Relaxed structures: Fm-3m Au(111) on P-3m1 Ni2In3(0001)

9 cells of Au(111) on 4 of Ni2In3(0001), with [01-1] along [11-20]; the film is strained by +0.4% and +0.4% in the plane and −0.5% along its normal. The learned potential PET-MAD placed the film on the substrate, for up to three pairs of terminations. DFT then relaxed up to 6 Å on each side of the interface, with the rest of the substrate held and the rest of the film rigid, and the same atoms of each slab alone.

The strained slab of Fm-3m Au(111) alone (Au45), relaxed in r2SCAN+rVV10:
45
Lattice="8.7541 0 0 -4.3771 7.5813 0 0 0 23.04" pbc="T T F"
Au -0.015 1.713 6.822
Au 2.903 1.713 6.822
Au 5.822 1.713 6.822
Au -1.474 4.24 6.822
Au 1.444 4.24 6.822
Au 4.362 4.24 6.822
Au -2.933 6.767 6.822
Au -0.014 6.767 6.822
Au 2.903 6.767 6.822
Au -0.017 0.03 9.191
Au 2.901 0.03 9.191
Au 5.819 0.03 9.191
Au -1.476 2.558 9.191
Au 1.442 2.558 9.191
Au 4.36 2.557 9.191
Au -2.935 5.085 9.191
Au -0.017 5.085 9.191
Au 2.901 5.085 9.191
Au 1.461 0.864 11.528
Au 4.379 0.864 11.528
Au 7.297 0.864 11.528
Au 0.002 3.391 11.528
Au 2.92 3.391 11.528
Au 5.838 3.391 11.528
Au -1.457 5.918 11.528
Au 1.461 5.918 11.528
Au 4.379 5.918 11.528
Au 0.005 1.704 13.886
Au 2.923 1.704 13.886
Au 5.842 1.704 13.886
Au -1.454 4.231 13.886
Au 1.464 4.231 13.886
Au 4.383 4.231 13.886
Au -2.913 6.758 13.886
Au 0.005 6.758 13.886
Au 2.923 6.758 13.886
Au 0.005 0.021 16.298
Au 2.923 0.021 16.298
Au 5.841 0.021 16.298
Au -1.454 2.548 16.298
Au 1.464 2.548 16.298
Au 4.382 2.548 16.298
Au -2.913 5.075 16.298
Au 0.005 5.075 16.298
Au 2.923 5.075 16.298
